Relaxed surfaces of ScRhZn (I4mm)

Miller indices refer to the conventional cell with roughly a = 3.1 Å, c = 9.8 Å. A slab's termination, or an adsorbate's site, needn't be the most stable one. Unless it was free, the lattice is the bulk crystal's, which may come from another functional.

A (001) slab (3 Rh, 3 Sc and 3 Zn atoms), relaxed in r2SCAN with the first 3 atoms held:
9
Lattice="3.2579 0 0 0 3.2579 0 0 0 26.7166" pbc="T T F"
Zn 1.629 1.629 11.95
Rh 0 0 13.304
Sc 1.629 1.629 14.767
Zn 0 0 7.504
Rh 1.629 1.629 8.82
Sc 0 0 10.275
Zn 0 0 16.444
Rh 1.629 1.629 17.865
Sc 0 0 19.23

A (105) slab (10 Rh, 10 Sc and 10 Zn atoms), relaxed in r2SCAN with the first 12 atoms held:
30
Lattice="3.2579 0 0 -1.6289 9.305 0 0 0 29.9694" pbc="T T F"
Zn 1.629 3.749 12.176
Rh 0 5.83 12.574
Sc 1.629 7.963 13.067
Zn 1.629 0.898 13.752
Rh 0 2.978 14.149
Sc 1.629 5.112 14.642
Zn 0 7.351 15.327
Rh 0 0.127 15.725
Sc 1.629 2.26 16.218
Zn 0 4.499 16.903
Rh 1.629 6.58 17.3
Sc 0 8.713 17.793
Zn 0 3.215 7.611
Rh 1.629 5.273 8.209
Sc 0 7.33 8.266
Zn 0 0.392 8.868
Rh 1.629 2.319 9.517
Sc 0 4.478 10.05
Zn 1.629 6.697 10.556
Rh 0 8.696 10.916
Sc 0 1.505 11.495
Zn 0 1.63 18.535
Rh 1.629 3.694 18.9
Sc 0 5.825 19.415
Zn 1.629 8.17 19.892
Rh 1.629 0.9 20.557
Sc 0 2.99 21.024
Rh 0 7.373 21.669
Zn 1.629 5.432 21.898
Sc 1.629 9.203 22.466
